Tetragonal NaAgPo from first principles

NaAgPo was modelled from KAgPo (P4/nmm; itself a constructed crystal) by replacing K by Na.

How was it computed?
r2SCAN: meta-GGA DFT (our DFT code), gave the structure
HSE06: hybrid DFT (our DFT code), relaxed for itself
PBEsol: plane-wave DFT (VASP), relaxed for itself
PBEsol+D3(BJ)-ATM+SOC: plane-wave DFT (our DFT code), relaxed for itself

Computing times, on virtual CPUs of a shared Intel Xeon server
Method | k-points | One run
r2SCAN (our DFT code) | 5×5×3 | 58 s on 1 CPU
r2SCAN (VASP) | 5×5×3 | not given
PBEsol (VASP) | 5×5×3 | not given
PBEsol+D3(BJ)-ATM+SOC (our DFT code) | 5×5×3 | 65 s on 1 CPU
rSCAN (VASP) | 5×5×3 | not given
M06-SX (VASP) | 3×3×2 | not given
HSE06 (our DFT code) | 4×4×2 | 68 s on 2 CPUs
One run is the wall time to compute the 6-atom cell from scratch, at fixed geometry with those k-points, plus any analysis of its bands, orbitals and charges, which differs between methods. Semilocal runs correct the energies, forces and stresses of HSE06 (our DFT code) for a coarse k-mesh, and a single run's time leaves them out.

Spin-orbit coupling splits the 6p bands of Po by 2 eV or more, so the gaps, masses and densities of states of a method without it are rough. The HSE06 k-mesh is coarse, which can put its gap about 0.1 eV off.

What does the calculation predict?
Band gap (eV): r2SCAN gives 0.10, HSE06 gives 0.26, PBEsol gives 0.00
Formation energy (eV/atom): r2SCAN gives −0.515, HSE06 gives −0.553, PBEsol gives −0.381, PBEsol+D3(BJ)-ATM+SOC gives −0.318
Volume per atom (Å³): r2SCAN gives 27.44, HSE06 gives 27.71, PBEsol gives 26.46, PBEsol+D3(BJ)-ATM+SOC gives 24.82
Bulk modulus (GPa): PBEsol+D3(BJ)-ATM+SOC gives 34
Shear modulus (GPa): PBEsol+D3(BJ)-ATM+SOC gives 6
Highest TO phonon at Γ (cm⁻¹): r2SCAN gives 133, PBEsol gives 135, PBEsol+D3(BJ)-ATM+SOC gives 163

The r2SCAN gap is so narrow that the bands may be crossed or inverted.

What is known of its stability?
At 0 K, r2SCAN finds no imaginary vibration at the zone centre, though PBEsol finds a vibration that is very soft or unstable.

Where are the atoms?
The crystal is tetragonal (P4/nmm). Its primitive cell in POSCAR format:
NaAgPo
1.0
4.6487 0 0
0 4.6487 0
0 0 7.6175
Na Ag Po
2 2 2
Direct
0.5 0 0.3168
0 0.5 0.6832
0 0 0
0.5 0.5 0
0.5 0 0.7498
0 0.5 0.2502